Relaxed structures from a DFT study of perovskite SrTiO3 with 2 Gd for Sr and 1 Sr vacancy in 8 formula units; lowest arrangement found, stress-free

They can include metastable forms, forms that only their symmetry keeps from distorting, and reference structures, such as a clean host or a free molecule. Many lattices were held, and may come from another functional. Learned potentials proposed many of the starting structures, and made any amorphous part.

A crystal, started in the perovskite structure (Gd2Sr5Ti8O24), loosely relaxed in PBEsol with the lattice free:
{"group": "Pmm2", "cell": {"a": 7.709, "b": 7.719, "c": 7.774}, "sites": [["Gd", "1b", 0, 0.5, 0.0019], ["Gd", "1c", 0.5, 0, 0.0474], ["O", "2e", 0.2352, 0, 0.2575], ["O", "2e", 0.2545, 0, 0.7197], ["O", "2f", 0.2268, 0.5, 0.7906], ["O", "2f", 0.2521, 0.5, 0.2016], ["O", "2g", 0, 0.2455, 0.7802], ["O", "2g", 0, 0.2695, 0.1999], ["O", "2h", 0.5, 0.2236, 0.2596], ["O", "2h", 0.5, 0.2612, 0.721], ["O", "4i", 0.2169, 0.2639, 0.4922], ["O", "4i", 0.2876, 0.2148, 0.9928], ["Sr", "1a", 0, 0, 0.0059], ["Sr", "1a", 0, 0, 0.5108], ["Sr", "1b", 0, 0.5, 0.5279], ["Sr", "1c", 0.5, 0, 0.5073], ["Sr", "1d", 0.5, 0.5, 0.991], ["Ti", "4i", 0.2497, 0.256, 0.2607], ["Ti", "4i", 0.2574, 0.2483, 0.7567]]}

A crystal, started in the perovskite structure (Gd2Sr5Ti8O24), loosely relaxed in PBEsol with the lattice free:
{"group": "Pmm2", "cell": {"a": 7.687, "b": 7.713, "c": 7.807}, "sites": [["Gd", "1d", 0.5, 0.5, 0.4779], ["Gd", "1d", 0.5, 0.5, 0.9385], ["O", "2e", 0.2306, 0, 0.7774], ["O", "2e", 0.2713, 0, 0.2371], ["O", "2f", 0.2492, 0.5, 0.2946], ["O", "2f", 0.2976, 0.5, 0.7183], ["O", "2g", 0, 0.2531, 0.2453], ["O", "2g", 0, 0.2938, 0.7653], ["O", "2h", 0.5, 0.228, 0.7495], ["O", "2h", 0.5, 0.2674, 0.2911], ["O", "4i", 0.2352, 0.2262, 0.508], ["O", "4i", 0.2807, 0.2933, 0.0072], ["Sr", "1a", 0, 0, 0.4723], ["Sr", "1b", 0, 0.5, 0.0092], ["Sr", "1b", 0, 0.5, 0.5015], ["Sr", "1c", 0.5, 0, 0.4923], ["Sr", "1c", 0.5, 0, 0.9876], ["Ti", "4i", 0.2426, 0.2415, 0.7428], ["Ti", "4i", 0.2502, 0.2502, 0.2391]]}

A crystal, started in the perovskite structure (Gd2Sr5Ti8O24), loosely relaxed in PBEsol with the lattice free:
{"group": "Pm", "cell": {"a": 7.729, "b": 7.679, "c": 7.768, "beta": 90.33}, "sites": [["Gd", "1b", 0.0249, 0.5, 0.9736], ["Gd", "1b", 0.519, 0.5, 0.4786], ["O", "1a", 0.2189, 0, 0.7207], ["O", "1a", 0.2566, 0, 0.2803], ["O", "1a", 0.7321, 0, 0.2332], ["O", "1a", 0.78, 0, 0.7627], ["O", "1b", 0.2085, 0.5, 0.2189], ["O", "1b", 0.2628, 0.5, 0.7884], ["O", "1b", 0.7055, 0.5, 0.7177], ["O", "1b", 0.7555, 0.5, 0.2903], ["O", "2c", 0.2129, 0.24, 0.0028], ["O", "2c", 0.279, 0.2901, 0.5047], ["O", "2c", 0.4948, 0.2879, 0.2454], ["O", "2c", 0.4978, 0.2306, 0.7736], ["O", "2c", 0.7219, 0.2332, 0.5037], ["O", "2c", 0.7829, 0.295, 0.0031], ["O", "2c", 0.9946, 0.2329, 0.2773], ["O", "2c", 0.9951, 0.2865, 0.7385], ["Sr", "1a", 0.4965, 0, 0.4984], ["Sr", "1a", 0.9891, 0, 0.4984], ["Sr", "1a", 0.9975, 0, 0.9997], ["Sr", "1b", 0.0121, 0.5, 0.49], ["Sr", "1b", 0.513, 0.5, 0.992], ["Ti", "2c", 0.2548, 0.2477, 0.2393], ["Ti", "2c", 0.2645, 0.2461, 0.7477], ["Ti", "2c", 0.751, 0.2483, 0.7453], ["Ti", "2c", 0.7545, 0.2479, 0.24]]}

A crystal, started in the perovskite structure (Gd2Sr5Ti8O24), relaxed in PBEsol with the lattice free:
{"group": "Pmm2", "cell": {"a": 7.671, "b": 7.671, "c": 7.945}, "sites": [["Gd", "1b", 0, 0.5, 0.9263], ["Gd", "1c", 0.5, 0, 0.4199], ["O", "2e", 0.246, 0, 0.2418], ["O", "2e", 0.2484, 0, 0.7889], ["O", "2f", 0.231, 0.5, 0.731], ["O", "2f", 0.2569, 0.5, 0.2912], ["O", "2g", 0, 0.2467, 0.7384], ["O", "2g", 0, 0.2499, 0.2908], ["O", "2h", 0.5, 0.2476, 0.2419], ["O", "2h", 0.5, 0.2778, 0.7808], ["O", "4i", 0.2118, 0.2908, 0.0103], ["O", "4i", 0.2865, 0.2112, 0.512], ["Sr", "1a", 0, 0, 0.4966], ["Sr", "1a", 0, 0, 0.9917], ["Sr", "1b", 0, 0.5, 0.495], ["Sr", "1d", 0.5, 0.5, 0.0037], ["Sr", "1d", 0.5, 0.5, 0.504], ["Ti", "4i", 0.2448, 0.255, 0.2347], ["Ti", "4i", 0.2616, 0.2385, 0.7411]]}

A crystal, started in the perovskite structure (Gd2Sr5Ti8O24), relaxed in r2SCAN+rVV10 with the lattice free:
{"group": "Pmm2", "cell": {"a": 7.691, "b": 7.692, "c": 7.927}, "sites": [["Gd", "1b", 0, 0.5, 0.9297], ["Gd", "1c", 0.5, 0, 0.423], ["O", "2e", 0.2453, 0, 0.7863], ["O", "2e", 0.2469, 0, 0.2416], ["O", "2f", 0.2348, 0.5, 0.7328], ["O", "2f", 0.2558, 0.5, 0.2889], ["O", "2g", 0, 0.2491, 0.2885], ["O", "2g", 0, 0.2499, 0.7372], ["O", "2h", 0.5, 0.2483, 0.2418], ["O", "2h", 0.5, 0.2729, 0.781], ["O", "4i", 0.2123, 0.2893, 0.0096], ["O", "4i", 0.2855, 0.213, 0.5115], ["Sr", "1a", 0, 0, 0.4988], ["Sr", "1a", 0, 0, 0.9952], ["Sr", "1b", 0, 0.5, 0.4961], ["Sr", "1d", 0.5, 0.5, 0.0028], ["Sr", "1d", 0.5, 0.5, 0.5036], ["Ti", "4i", 0.2453, 0.2545, 0.2352], ["Ti", "4i", 0.2615, 0.2387, 0.7423]]}

A crystal, started in the perovskite structure (Gd2Sr5Ti8O24), relaxed in LDA with the lattice free:
{"group": "Pmm2", "cell": {"a": 7.619, "b": 7.62, "c": 7.805}, "sites": [["Gd", "1b", 0, 0.5, 0.9295], ["Gd", "1c", 0.5, 0, 0.4231], ["O", "2e", 0.2456, 0, 0.241], ["O", "2e", 0.247, 0, 0.7875], ["O", "2f", 0.231, 0.5, 0.73], ["O", "2f", 0.2576, 0.5, 0.2902], ["O", "2g", 0, 0.2477, 0.737], ["O", "2g", 0, 0.25, 0.2898], ["O", "2h", 0.5, 0.2469, 0.2409], ["O", "2h", 0.5, 0.2786, 0.7801], ["O", "4i", 0.2124, 0.2902, 0.008], ["O", "4i", 0.2859, 0.2121, 0.5096], ["Sr", "1a", 0, 0, 0.4988], ["Sr", "1a", 0, 0, 0.9943], ["Sr", "1b", 0, 0.5, 0.4953], ["Sr", "1d", 0.5, 0.5, 0.0063], ["Sr", "1d", 0.5, 0.5, 0.506], ["Ti", "4i", 0.2456, 0.2542, 0.2371], ["Ti", "4i", 0.2609, 0.2395, 0.7436]]}
